Relaxed structures from a DFT study of these cases:
- a 2-atom Co cluster on monolayer 1T-HfS2
- a single Co adatom on monolayer 1T-HfS2
- a 3-atom Co cluster on monolayer 1T-HfS2
- a 4-atom Co cluster on monolayer 1T-HfS2
- a 5-atom Co cluster on monolayer 1T-HfS2
- a 6-atom Co cluster on monolayer 1T-HfS2

They can include metastable forms and reference structures, such as a clean host or a free molecule. Learned potentials proposed many of the starting structures, and made any amorphous part.

A slab (CoHf16S32, net moment 1 μB), relaxed in r2SCAN+rVV10:
49
Lattice="14.534 0 0 7.267 12.5868 0 0 0 21.4" pbc="T T F"
S 16.351 11.548 1.93
S 3.634 2.096 2.008
S 7.267 2.093 1.998
S 10.901 2.092 1.999
S 14.533 2.096 2.009
S 5.451 5.242 2.004
S 9.084 5.242 1.998
S 12.716 5.241 2.004
S 16.351 5.242 2.003
S 7.262 8.39 2.004
S 10.903 8.39 2.003
S 14.527 8.387 1.986
S 18.175 8.388 1.987
S 9.083 11.539 2.003
S 12.722 11.538 2
S 19.979 11.538 2.001
Hf 1.817 3.144 3.445
Hf 5.45 3.146 3.441
Hf 12.718 3.146 3.442
Hf 9.084 3.159 3.402
Hf 7.26 6.296 3.445
Hf 10.908 6.296 3.445
Hf 14.538 6.3 3.433
Hf 18.163 6.3 3.433
Hf 9.084 9.445 3.445
Hf 12.726 9.437 3.418
Hf 19.976 9.437 3.42
Hf 16.35 9.463 3.399
Hf 7.265 12.581 3.445
Hf 10.903 12.58 3.444
Hf 14.545 12.58 3.428
Hf 18.157 12.579 3.429
S 1.817 1.047 4.88
S 5.463 1.042 4.876
S 12.704 1.042 4.877
S 9.084 1.089 4.922
S 3.636 4.2 4.876
S 7.275 4.193 4.871
S 10.893 4.193 4.872
S 14.532 4.199 4.876
S 5.447 7.344 4.875
S 9.084 7.339 4.876
S 12.72 7.344 4.875
S 16.351 7.365 4.865
S 7.271 10.487 4.874
S 10.897 10.487 4.873
S 14.481 10.466 4.921
S 18.218 10.466 4.922
Co 16.349 11.514 5.301

A slab (CoHf16S32, net moment 1 μB), relaxed in PBEsol:
49
Lattice="14.3895 0 0 7.1948 12.4617 0 0 0 21.1873" pbc="T T F"
S 7.194 2.084 1.946
S 10.792 2.084 1.947
S 14.38 8.303 1.948
S 17.996 8.303 1.947
S 12.584 11.418 1.947
S 16.188 11.424 1.852
S 19.792 11.419 1.947
S 3.596 2.078 1.966
S 14.391 2.078 1.966
S 5.399 5.194 1.967
S 8.993 5.19 1.969
S 12.588 5.194 1.968
S 16.188 5.192 1.968
S 7.194 8.308 1.97
S 10.793 8.308 1.97
S 8.993 11.419 1.966
Hf 1.799 3.115 3.415
Hf 5.4 3.113 3.407
Hf 8.993 3.114 3.386
Hf 12.587 3.113 3.407
Hf 7.19 6.23 3.423
Hf 10.797 6.23 3.423
Hf 14.391 6.236 3.409
Hf 17.985 6.236 3.409
Hf 12.594 9.349 3.391
Hf 19.782 9.349 3.39
Hf 8.993 9.351 3.423
Hf 16.188 9.368 3.355
Hf 10.797 12.46 3.406
Hf 14.407 12.452 3.361
Hf 17.969 12.452 3.362
Hf 21.579 12.46 3.406
S 5.421 1.023 4.839
S 12.566 1.024 4.839
S 16.188 7.3 4.839
S 1.799 1.034 4.853
S 8.993 1.075 4.882
S 7.196 4.148 4.855
S 10.79 4.148 4.855
S 3.602 4.155 4.854
S 14.385 4.155 4.854
S 5.393 7.273 4.857
S 8.993 7.269 4.864
S 12.594 7.272 4.857
S 7.191 10.388 4.856
S 10.796 10.388 4.856
S 14.355 10.364 4.882
S 18.022 10.364 4.882
Co 16.189 11.419 5.215

A slab (CoHf16S32, net moment 1 μB), relaxed in rev-vdW-DF2:
49
Lattice="14.5171 0 0 7.2586 12.5722 0 0 0 21.3752" pbc="T T F"
S 16.332 11.527 1.896
S 3.628 2.096 1.992
S 7.257 2.095 1.976
S 10.889 2.095 1.976
S 14.518 2.096 1.992
S 5.445 5.239 1.99
S 9.073 5.237 1.988
S 12.701 5.239 1.99
S 16.332 5.238 1.991
S 7.258 8.381 1.989
S 10.889 8.381 1.989
S 14.513 8.38 1.975
S 18.15 8.38 1.975
S 9.073 11.523 1.99
S 12.701 11.524 1.976
S 19.962 11.524 1.976
Hf 1.815 3.142 3.444
Hf 5.447 3.14 3.437
Hf 9.073 3.146 3.406
Hf 12.699 3.14 3.437
Hf 7.253 6.284 3.448
Hf 10.894 6.285 3.448
Hf 14.519 6.291 3.438
Hf 18.144 6.291 3.437
Hf 5.444 9.429 3.41
Hf 9.073 9.434 3.447
Hf 12.703 9.429 3.41
Hf 16.332 9.453 3.398
Hf 10.893 12.57 3.437
Hf 14.534 12.563 3.408
Hf 18.129 12.563 3.408
Hf 21.771 12.57 3.437
S 1.815 1.044 4.887
S 5.463 1.036 4.879
S 12.683 1.036 4.879
S 9.073 1.093 4.925
S 3.633 4.193 4.888
S 7.262 4.186 4.885
S 10.884 4.186 4.885
S 14.514 4.193 4.888
S 5.442 7.337 4.886
S 9.073 7.333 4.891
S 12.704 7.337 4.887
S 16.332 7.359 4.877
S 7.256 10.477 4.885
S 10.89 10.477 4.885
S 14.473 10.451 4.926
S 18.19 10.451 4.926
Co 16.332 11.519 5.277

A slab (Co2Hf16S32, net moment 4 μB), relaxed in r2SCAN+rVV10:
50
Lattice="14.534 0 0 7.267 12.5868 0 0 0 21.4" pbc="T T F"
S 3.631 2.087 1.99
S 7.26 2.102 1.995
S 10.908 2.102 1.994
S 14.539 2.088 1.984
S 9.086 5.247 2.006
S 16.35 5.249 1.959
S 5.455 5.254 1.991
S 12.72 5.256 1.995
S 7.272 8.393 2.013
S 10.9 8.391 2.016
S 14.525 8.393 1.997
S 18.178 8.397 1.989
S 9.085 11.533 2.012
S 12.717 11.535 2.003
S 16.351 11.53 1.997
S 19.986 11.538 2.003
Hf 3.632 0.004 3.438
Hf 14.536 0.006 3.435
Hf 5.441 3.147 3.409
Hf 12.726 3.146 3.406
Hf 9.083 3.151 3.44
Hf 16.349 3.165 3.424
Hf 7.261 6.29 3.44
Hf 10.907 6.291 3.443
Hf 14.555 6.287 3.429
Hf 18.149 6.288 3.417
Hf 5.447 9.437 3.437
Hf 12.72 9.439 3.443
Hf 16.351 9.427 3.417
Hf 14.531 12.583 3.44
Hf 18.169 12.583 3.439
Hf 9.083 9.439 3.458
S 9.082 1.047 4.872
S 1.815 1.071 4.879
S 5.449 1.057 4.871
S 12.716 1.056 4.867
S 3.663 4.184 4.909
S 7.261 4.191 4.869
S 10.904 4.187 4.868
S 14.498 4.173 4.916
S 5.427 7.33 4.88
S 9.082 7.334 4.883
S 12.738 7.33 4.885
S 16.356 7.385 4.913
S 7.26 10.492 4.88
S 10.903 10.491 4.883
S 14.537 10.489 4.874
S 18.164 10.488 4.871
Co 16.347 5.238 5.504
Co 16.347 5.87 7.627

A slab (Co2Hf16S32, net moment 2 μB), relaxed in r2SCAN+rVV10:
50
Lattice="14.534 0 0 7.267 12.5868 0 0 0 21.4" pbc="T T F"
S 12.718 11.596 1.82
S 3.638 2.106 1.995
S 7.263 2.106 1.994
S 10.896 2.094 2.003
S 14.539 2.094 2.003
S 5.45 5.248 2.022
S 9.058 5.242 1.997
S 16.377 5.242 1.998
S 12.718 5.257 2.007
S 7.268 8.396 2.034
S 10.862 8.391 1.973
S 14.573 8.391 1.974
S 18.167 8.395 2.034
S 9.086 11.525 2.012
S 16.349 11.525 2.011
S 19.985 11.534 2.014
Hf 12.717 9.525 3.202
Hf 0.009 -0.001 3.441
Hf 3.661 -0.001 3.419
Hf 7.238 0 3.418
Hf 1.834 3.13 3.443
Hf 5.45 3.138 3.437
Hf 9.067 3.129 3.442
Hf 12.717 3.139 3.437
Hf 10.859 6.273 3.403
Hf 14.576 6.273 3.405
Hf 18.158 12.586 3.44
Hf 3.64 6.295 3.469
Hf 7.26 6.294 3.468
Hf 19.983 9.446 3.46
Hf 9.078 9.455 3.46
Hf 16.354 9.456 3.459
S 1.836 1.04 4.876
S 9.065 1.041 4.875
S 5.451 1.11 4.906
S 12.718 1.052 4.876
S 3.63 4.195 4.889
S 7.271 4.194 4.889
S 10.896 4.194 4.861
S 14.539 4.194 4.862
S 5.45 7.346 4.908
S 9.103 7.329 4.885
S 12.717 7.281 4.874
S 16.331 7.33 4.886
S 7.262 10.5 4.899
S 18.172 10.5 4.898
S 10.863 10.454 4.953
S 14.57 10.455 4.951
Co 12.714 11.592 5.166
Co 12.717 9.296 5.75

A slab (Co2Hf16S32, net moment 2 μB), relaxed in r2SCAN+rVV10:
50
Lattice="14.534 0 0 7.267 12.5868 0 0 0 21.4" pbc="T T F"
S 16.234 11.494 1.923
S 20.104 11.488 1.908
S 3.633 2.099 1.991
S 7.228 2.082 2.012
S 14.572 2.085 2.005
S 5.452 5.244 1.993
S 16.346 5.245 1.996
S 9.074 5.279 2.004
S 12.728 5.281 2.006
S 7.302 8.377 1.972
S 10.902 8.375 2.017
S 14.501 8.378 1.977
S 18.165 8.393 1.975
S 9.092 11.532 2.006
S 12.713 11.533 2.014
S 10.9 2.148 2.132
Hf 18.177 12.437 3.109
Hf 1.846 3.149 3.441
Hf 5.419 3.151 3.441
Hf 8.938 3.23 3.43
Hf 12.862 3.228 3.427
Hf 7.258 6.315 3.444
Hf 14.542 6.314 3.449
Hf 18.166 6.298 3.405
Hf 5.497 9.41 3.375
Hf 9.103 9.442 3.442
Hf 12.7 9.441 3.445
Hf 16.306 9.415 3.381
Hf 10.899 12.576 3.43
Hf 0.023 0.005 3.484
Hf 7.243 0.008 3.5
Hf 10.9 6.276 3.491
Co 10.898 2.078 4.51
S 18.173 10.444 4.836
S 1.848 1.061 4.887
S 5.415 1.063 4.892
S 3.633 4.22 4.88
S 7.209 4.232 4.92
S 14.59 4.228 4.921
S 10.901 4.253 4.931
S 5.438 7.356 4.857
S 9.068 7.352 4.892
S 12.733 7.352 4.895
S 16.366 7.355 4.86
S 7.249 10.462 4.867
S 10.9 10.489 4.895
S 14.552 10.46 4.876
S 8.968 1.022 4.984
S 12.82 1.003 4.962
Co 18.153 12.531 5.564

A slab (Co2Hf16S32, net moment 4 μB), relaxed in r2SCAN+rVV10:
50
Lattice="14.534 0 0 7.267 12.5868 0 0 0 21.4" pbc="T T F"
S 3.633 2.088 1.995
S 7.27 2.097 2.003
S 10.901 2.095 2.011
S 14.532 2.097 2.004
S 5.459 5.25 1.996
S 9.091 5.238 1.993
S 12.709 5.239 1.993
S 16.342 5.25 1.996
S 7.264 8.4 1.992
S 10.9 8.39 1.972
S 14.537 8.4 1.99
S 18.168 8.394 2.003
S 9.075 11.534 1.991
S 12.727 11.535 1.989
S 16.355 11.54 2.009
S 19.982 11.54 2.011
Hf 5.455 3.145 3.437
Hf 16.347 3.144 3.437
Hf 9.086 3.151 3.438
Hf 12.715 3.152 3.438
Hf 7.277 6.299 3.413
Hf 10.9 6.313 3.432
Hf 14.525 6.299 3.412
Hf 18.168 6.298 3.438
Hf 5.455 9.439 3.438
Hf 9.1 9.43 3.432
Hf 12.701 9.431 3.429
Hf 16.344 9.44 3.437
Hf 7.271 12.582 3.438
Hf 10.901 12.577 3.41
Hf 14.53 12.582 3.436
Hf 10.9 0 3.457
S 1.823 1.047 4.867
S 5.444 1.046 4.867
S 9.078 1.052 4.88
S 12.724 1.052 4.881
S 3.634 4.196 4.869
S 7.265 4.2 4.869
S 10.9 4.213 4.884
S 14.536 4.201 4.868
S 5.454 7.339 4.869
S 9.052 7.323 4.915
S 12.748 7.323 4.915
S 16.346 7.339 4.868
S 7.283 10.48 4.883
S 10.9 10.527 4.915
S 14.518 10.48 4.881
S 18.167 10.482 4.88
Co 10.903 8.396 5.54
Co 10.767 8.243 7.744

A slab (Co2Hf16S32, net moment 4 μB), relaxed in r2SCAN+rVV10:
50
Lattice="14.534 0 0 7.267 12.5868 0 0 0 21.4" pbc="T T F"
S 16.351 5.235 1.914
S 3.636 2.09 1.992
S 7.262 2.106 2.011
S 10.906 2.106 2.011
S 14.532 2.09 1.992
S 5.458 5.244 1.993
S 9.084 5.245 2.021
S 12.709 5.243 1.992
S 7.27 8.386 2.018
S 10.896 8.386 2.018
S 14.525 8.4 1.98
S 18.176 8.4 1.981
S 9.084 11.532 2.013
S 12.718 11.539 2.006
S 16.351 11.545 1.996
S 19.983 11.539 2.006
Hf 0.002 0.005 3.441
Hf 3.632 0.005 3.44
Hf 5.44 3.147 3.423
Hf 12.728 3.147 3.424
Hf 16.351 3.163 3.419
Hf 14.554 6.281 3.384
Hf 18.147 6.281 3.385
Hf 12.722 9.439 3.437
Hf 16.351 9.435 3.4
Hf 19.98 9.439 3.437
Hf 14.533 12.583 3.446
Hf 18.169 12.583 3.446
Hf 9.084 3.151 3.456
Hf 7.26 6.292 3.454
Hf 10.908 6.291 3.453
Hf 9.084 9.44 3.459
S 9.084 1.046 4.884
S 1.817 1.068 4.876
S 5.448 1.052 4.877
S 12.72 1.052 4.877
S 3.65 4.178 4.907
S 7.258 4.192 4.884
S 10.91 4.192 4.883
S 14.518 4.178 4.907
S 5.415 7.328 4.874
S 9.084 7.337 4.891
S 12.752 7.328 4.873
S 16.351 7.411 4.894
S 7.26 10.489 4.882
S 10.908 10.489 4.882
S 14.536 10.487 4.872
S 18.166 10.488 4.872
Co 16.351 5.284 5.356
Co 16.352 6.778 7.115

A slab (Co2Hf16S32, net moment 2 μB), relaxed in r2SCAN+rVV10:
50
Lattice="14.534 0 0 7.267 12.5868 0 0 0 21.4" pbc="T T F"
S 12.653 5.218 1.773
S 14.506 8.571 1.835
S 10.899 8.404 1.948
S 10.891 2.144 2.023
S 14.567 2.088 1.998
S 9.069 5.237 2.021
S 7.26 8.365 1.99
S 18.171 8.384 1.972
S 9.094 11.534 1.977
S 19.982 11.534 1.958
S 12.736 11.586 1.975
S 16.339 11.585 1.971
S 3.673 2.091 2.054
S 7.263 2.169 2.078
S 5.444 5.243 2.064
S 16.3 5.172 2.226
Hf 14.361 6.465 3.114
Hf 10.905 0.032 3.405
Hf 12.778 3.188 3.415
Hf 10.94 6.28 3.384
Hf 9.093 9.418 3.386
Hf 19.979 9.448 3.408
Hf 12.706 9.485 3.38
Hf 16.347 9.477 3.387
Hf 7.246 12.531 3.417
Hf 10.926 12.546 3.433
Hf 7.282 0.037 3.451
Hf 1.828 2.938 3.505
Hf 5.445 3.172 3.544
Hf 9.127 3.178 3.497
Hf 7.289 6.298 3.473
Hf 3.671 6.355 3.476
Co 16.011 5.223 4.72
S 12.711 1.019 4.835
S 12.727 7.425 4.838
S 16.266 7.433 4.82
S 7.267 10.462 4.849
S 14.53 10.507 4.84
S 18.159 10.5 4.828
S 1.827 0.9 4.921
S 5.45 1.032 4.912
S 9.108 1.053 4.893
S 7.285 4.226 4.941
S 10.962 4.252 4.925
S 5.457 7.383 4.906
S 9.129 7.351 4.858
S 10.899 10.466 4.853
S 3.597 4.225 4.964
Co 13.103 5.251 5.043
S 14.545 3.675 5.264

A slab (Co2Hf16S32, net moment 2 μB), relaxed in PBEsol:
50
Lattice="14.3895 0 0 7.1948 12.4617 0 0 0 21.1873" pbc="T T F"
S 12.591 11.521 1.769
S 3.605 2.093 1.939
S 7.188 2.093 1.939
S 8.959 5.186 1.947
S 12.591 5.178 1.937
S 16.223 5.186 1.947
S 10.72 8.296 1.916
S 14.462 8.296 1.916
S 10.784 2.056 1.959
S 14.397 2.056 1.959
S 5.396 5.222 1.964
S 7.192 8.33 2.005
S 17.99 8.33 2.005
S 9.004 11.407 1.991
S 16.178 11.407 1.991
S 19.786 11.414 1.999
Hf 12.591 9.417 3.093
Hf 0.013 0 3.426
Hf 3.633 0.021 3.371
Hf 7.159 0.021 3.37
Hf 10.778 0 3.426
Hf 1.812 3.109 3.399
Hf 5.396 3.136 3.385
Hf 8.981 3.109 3.4
Hf 12.591 3.097 3.395
Hf 7.195 6.235 3.434
Hf 10.774 6.201 3.359
Hf 14.408 6.201 3.359
Hf 17.987 6.235 3.434
Hf 8.988 9.353 3.443
Hf 16.193 9.352 3.443
Hf 19.786 9.353 3.461
S 1.834 1.034 4.849
S 8.958 1.034 4.849
S 10.789 4.138 4.828
S 14.393 4.138 4.828
S 12.591 7.157 4.832
S 12.591 1.041 4.862
S 5.396 1.158 4.878
S 3.591 4.159 4.858
S 7.201 4.159 4.858
S 5.396 7.264 4.891
S 9.029 7.254 4.853
S 16.152 7.254 4.854
S 7.206 10.395 4.897
S 17.975 10.395 4.897
S 10.823 10.332 4.961
S 14.359 10.332 4.961
Co 12.591 11.536 5.139
Co 12.591 9.175 5.487

A slab (Co2Hf16S32, net moment 2 μB), relaxed in rev-vdW-DF2:
50
Lattice="14.5171 0 0 7.2586 12.5722 0 0 0 21.3752" pbc="T T F"
S 12.702 11.619 1.801
S 10.823 8.369 1.945
S 14.582 8.369 1.946
S 3.636 2.11 1.965
S 7.252 2.11 1.965
S 10.881 2.076 1.986
S 14.524 2.076 1.986
S 9.043 5.232 1.973
S 12.703 5.225 1.967
S 16.362 5.232 1.974
S 5.444 5.268 1.986
S 7.256 8.401 2.024
S 18.149 8.401 2.024
S 9.087 11.509 2.018
S 16.318 11.51 2.018
S 19.961 11.518 2.021
Hf 12.703 9.501 3.132
Hf 3.669 0.022 3.409
Hf 7.219 0.022 3.408
Hf 1.828 3.136 3.43
Hf 9.06 3.136 3.431
Hf 12.703 3.124 3.429
Hf 5.444 3.166 3.408
Hf 10.87 6.256 3.395
Hf 14.535 6.256 3.395
Hf 0.014 0.001 3.454
Hf 10.874 0.001 3.454
Hf 7.259 6.29 3.461
Hf 18.146 6.29 3.461
Hf 9.066 9.434 3.464
Hf 16.339 9.434 3.464
Hf 19.961 9.436 3.484
S 1.847 1.044 4.885
S 9.04 1.044 4.885
S 12.703 1.048 4.896
S 5.444 1.178 4.921
S 3.624 4.198 4.889
S 7.264 4.198 4.889
S 10.883 4.173 4.865
S 14.523 4.173 4.865
S 12.702 7.213 4.874
S 5.444 7.33 4.92
S 9.104 7.319 4.887
S 16.301 7.319 4.887
S 7.269 10.486 4.926
S 18.137 10.485 4.926
S 10.903 10.427 4.997
S 14.503 10.427 4.998
Co 12.703 11.641 5.18
Co 12.703 9.26 5.541

A slab (Co2Hf16S32, net moment 2 μB), relaxed in PBEsol:
50
Lattice="14.3895 0 0 7.1948 12.4617 0 0 0 21.1873" pbc="T T F"
S 3.613 2.063 1.933
S 14.374 2.063 1.933
S 16.188 5.2 1.865
S 14.394 8.306 1.95
S 17.982 8.306 1.95
S 7.189 2.082 1.979
S 10.798 2.082 1.979
S 5.413 5.182 1.955
S 8.993 5.191 1.976
S 12.574 5.182 1.955
S 7.193 8.3 1.97
S 10.794 8.3 1.97
S 8.993 11.414 1.955
S 12.6 11.418 1.963
S 16.188 11.444 1.963
S 19.777 11.419 1.963
Hf 0.003 0.006 3.39
Hf 3.594 0.006 3.39
Hf 7.187 0.007 3.423
Hf 10.8 0.007 3.423
Hf 5.374 3.114 3.407
Hf 8.993 3.119 3.426
Hf 12.613 3.114 3.407
Hf 16.188 3.123 3.355
Hf 3.609 6.213 3.352
Hf 7.195 6.225 3.424
Hf 10.791 6.225 3.423
Hf 14.377 6.213 3.351
Hf 5.396 9.348 3.41
Hf 8.993 9.344 3.409
Hf 12.591 9.348 3.41
Hf 16.188 9.372 3.358
S 1.799 1.057 4.833
S 5.375 7.26 4.847
S 12.612 7.26 4.847
S 7.194 10.388 4.849
S 10.793 10.388 4.849
S 5.382 1.034 4.86
S 8.993 1.035 4.87
S 12.605 1.034 4.86
S 3.606 4.137 4.865
S 14.38 4.137 4.865
S 7.19 4.151 4.864
S 10.797 4.151 4.864
S 8.993 7.272 4.865
S 16.188 7.35 4.878
S 14.394 10.382 4.853
S 17.983 10.382 4.853
Co 16.188 5.23 5.236
Co 16.19 6.787 6.86

A slab (Co2Hf16S32, net moment 2 μB), relaxed in rev-vdW-DF2:
50
Lattice="14.5171 0 0 7.2586 12.5722 0 0 0 21.3752" pbc="T T F"
S 16.332 5.244 1.893
S 3.641 2.081 1.96
S 7.254 2.099 2.002
S 10.892 2.099 2.002
S 14.505 2.081 1.96
S 5.458 5.229 1.979
S 9.073 5.237 2.001
S 12.688 5.229 1.979
S 7.258 8.375 1.998
S 10.889 8.375 1.998
S 14.522 8.381 1.976
S 18.142 8.381 1.976
S 9.073 11.515 1.985
S 12.71 11.52 1.99
S 16.332 11.547 1.989
S 19.953 11.52 1.99
Hf 0.003 0.006 3.423
Hf 3.627 0.006 3.423
Hf 5.424 3.14 3.428
Hf 12.723 3.14 3.428
Hf 16.332 3.151 3.393
Hf 3.637 6.267 3.385
Hf 14.509 6.266 3.384
Hf 5.443 9.43 3.44
Hf 9.073 9.427 3.444
Hf 12.703 9.43 3.44
Hf 16.332 9.454 3.385
Hf 7.251 0.006 3.455
Hf 10.895 0.006 3.455
Hf 9.073 3.148 3.455
Hf 7.258 6.28 3.452
Hf 10.888 6.28 3.452
S 5.431 1.046 4.894
S 9.073 1.046 4.903
S 12.716 1.046 4.894
S 1.815 1.065 4.872
S 3.643 4.173 4.9
S 7.253 4.187 4.896
S 10.893 4.188 4.896
S 14.504 4.173 4.9
S 5.423 7.324 4.882
S 9.073 7.334 4.9
S 12.723 7.324 4.882
S 16.332 7.419 4.907
S 7.256 10.48 4.886
S 10.89 10.48 4.886
S 14.52 10.476 4.887
S 18.143 10.475 4.887
Co 16.332 5.281 5.287
Co 16.333 6.849 6.944

A slab (Co3Hf16S32, net moment 3 μB), relaxed in r2SCAN+rVV10:
51
Lattice="14.534 0 0 7.267 12.5868 0 0 0 21.4" pbc="T T F"
S 12.712 5.244 1.93
S 9.093 5.253 1.924
S 10.893 8.385 1.933
S 3.637 2.099 2
S 7.261 2.103 1.99
S 10.903 2.103 2.003
S 14.525 2.104 2.001
S 5.454 5.242 2
S 16.352 5.248 1.993
S 7.272 8.388 2.012
S 14.538 8.389 1.987
S 18.173 8.39 2.017
S 9.084 11.53 2.001
S 12.716 11.546 1.982
S 16.357 11.539 2.006
S 19.988 11.538 2.02
Hf 7.268 0 3.43
Hf 10.896 0.007 3.448
Hf 1.824 3.143 3.419
Hf 5.466 3.149 3.44
Hf 9.073 3.169 3.397
Hf 12.717 3.164 3.409
Hf 7.281 6.269 3.401
Hf 10.908 6.286 3.412
Hf 14.522 6.286 3.393
Hf 9.103 9.435 3.41
Hf 12.701 9.436 3.383
Hf 16.345 9.439 3.443
Hf 10.905 12.584 3.423
Hf 14.532 0 3.453
Hf 3.634 6.292 3.452
Hf 5.454 9.434 3.454
S 5.447 1.041 4.87
S 1.817 1.055 4.869
S 9.074 1.062 4.866
S 12.716 1.07 4.877
S 3.62 4.191 4.873
S 7.202 4.167 4.928
S 14.58 4.174 4.91
S 5.465 7.327 4.876
S 16.331 7.331 4.869
S 7.284 10.482 4.879
S 10.898 10.546 4.914
S 14.514 10.486 4.86
S 18.161 10.488 4.882
S 10.895 4.151 4.985
S 9.056 7.352 4.992
S 12.775 7.378 4.966
Co 9.057 5.222 5.246
Co 12.714 5.253 5.289
Co 10.909 8.402 5.268

A slab (Co3Hf16S32, net moment 5 μB), relaxed in r2SCAN+rVV10:
51
Lattice="14.534 0 0 7.267 12.5868 0 0 0 21.4" pbc="T T F"
S 5.448 5.237 1.915
S 3.656 2.092 2.017
S 7.248 2.104 2.012
S 10.913 2.073 1.977
S 14.532 2.074 1.98
S 9.087 5.258 1.966
S 12.715 5.251 1.967
S 16.345 5.263 1.953
S 7.264 8.405 2.016
S 10.9 8.415 2.006
S 14.532 8.416 2.001
S 18.178 8.405 2.012
S 9.077 11.541 2.028
S 16.374 11.532 2.002
S 19.987 11.508 2.04
S 12.711 11.564 2.041
Hf 5.45 3.205 3.425
Hf 9.111 3.154 3.365
Hf 12.717 3.156 3.405
Hf 16.334 3.159 3.363
Hf 3.661 6.279 3.405
Hf 7.23 6.279 3.412
Hf 10.892 6.297 3.406
Hf 14.537 6.298 3.399
Hf 10.854 12.581 3.446
Hf 14.585 12.572 3.406
Hf 5.451 9.4 3.488
Hf 9.072 9.411 3.461
Hf 12.719 9.444 3.463
Hf 16.364 9.42 3.453
Hf 18.182 12.577 3.468
Hf 21.785 12.576 3.472
S 10.91 4.2 4.838
S 14.52 4.201 4.836
S 5.466 1.015 4.939
S 1.806 1.075 4.878
S 9.081 1.062 4.869
S 12.714 1.07 4.887
S 3.489 4.218 4.89
S 7.415 4.207 4.938
S 5.438 7.34 4.95
S 9.072 7.318 4.877
S 12.717 7.33 4.858
S 16.354 7.321 4.867
S 7.272 10.482 4.907
S 10.894 10.491 4.891
S 14.541 10.494 4.881
S 18.156 10.486 4.904
Co 5.457 5.165 5.369
Co 6.006 2.859 6.093
Co 4.401 4.194 7.179

A slab (Co3Hf16S32, net moment 3 μB), relaxed in r2SCAN+rVV10:
51
Lattice="14.534 0 0 7.267 12.5868 0 0 0 21.4" pbc="T T F"
S 7.283 8.398 1.867
S 19.998 11.549 1.867
S 3.638 2.111 1.988
S 7.276 2.103 1.997
S 10.919 2.105 2.006
S 14.524 2.108 1.997
S 12.707 5.239 2.046
S 5.439 5.272 2.013
S 9.099 5.257 2.006
S 16.331 5.255 2.021
S 10.904 8.377 1.997
S 14.533 8.369 2.021
S 18.165 8.39 2.042
S 9.094 11.544 1.957
S 12.732 11.535 1.988
S 16.369 11.514 2.013
Hf 5.51 9.475 3.324
Hf 3.638 0.003 3.402
Hf 7.281 0.006 3.435
Hf 1.815 3.126 3.434
Hf 9.087 3.149 3.448
Hf 5.463 3.156 3.435
Hf 7.287 6.344 3.392
Hf 18.133 6.267 3.431
Hf 9.071 9.449 3.385
Hf 12.699 9.448 3.434
Hf 16.311 9.423 3.431
Hf 7.268 12.572 3.385
Hf 18.221 12.579 3.392
Hf 12.716 3.125 3.462
Hf 10.881 6.303 3.463
Hf 14.506 6.277 3.497
S 1.816 1.035 4.853
S 5.45 1.049 4.859
S 9.106 1.043 4.857
S 12.723 1.06 4.916
S 3.629 4.172 4.873
S 7.273 4.218 4.857
S 10.895 4.192 4.89
S 14.544 4.179 4.903
S 9.096 7.341 4.916
S 16.352 7.343 4.904
S 12.708 7.359 4.903
S 7.356 10.54 4.939
S 10.889 10.495 4.853
S 14.511 10.497 4.873
S 5.415 7.201 5.006
S 18.028 10.529 5.006
Co 7.224 8.443 5.226
Co 20.008 11.475 5.226
Co 19.541 9.184 5.924

A slab (Co3Hf16S32, net moment 3 μB), relaxed in r2SCAN+rVV10:
51
Lattice="14.534 0 0 7.267 12.5868 0 0 0 21.4" pbc="T T F"
S 16.379 5.248 1.854
S 14.547 8.407 1.928
S 3.655 2.107 1.985
S 7.264 2.104 2.012
S 10.896 2.104 2.014
S 14.522 2.122 2.007
S 5.455 5.235 1.999
S 9.074 5.236 2.006
S 12.717 5.242 2.031
S 7.269 8.387 2
S 10.911 8.38 2.005
S 18.165 8.389 1.996
S 9.085 11.539 1.991
S 12.723 11.538 1.992
S 16.347 11.529 2
S 19.986 11.54 1.994
Hf 14.605 6.293 3.314
Hf 0.009 0.012 3.432
Hf 3.638 0.006 3.428
Hf 7.263 0.011 3.413
Hf 12.697 3.129 3.44
Hf 1.847 3.182 3.382
Hf 7.242 6.296 3.448
Hf 10.851 6.283 3.406
Hf 18.155 6.277 3.406
Hf 12.738 9.441 3.416
Hf 16.359 9.433 3.422
Hf 19.982 9.44 3.424
Hf 9.085 9.451 3.434
Hf 18.168 12.576 3.432
Hf 9.066 3.134 3.472
Hf 5.427 3.159 3.458
S 1.824 1.069 4.85
S 5.452 1.037 4.872
S 9.085 1.04 4.881
S 12.713 1.024 4.874
S 3.672 4.16 4.917
S 7.27 4.205 4.893
S 10.897 4.2 4.883
S 5.434 7.341 4.872
S 9.078 7.346 4.872
S 7.269 10.492 4.866
S 10.906 10.498 4.862
S 14.532 10.549 4.918
S 18.171 10.487 4.874
S 14.511 4.06 4.992
S 12.598 7.38 4.995
S 16.419 7.376 5.017
Co 16.356 5.272 5.184
Co 14.562 8.397 5.252
Co 14.199 6.07 5.822
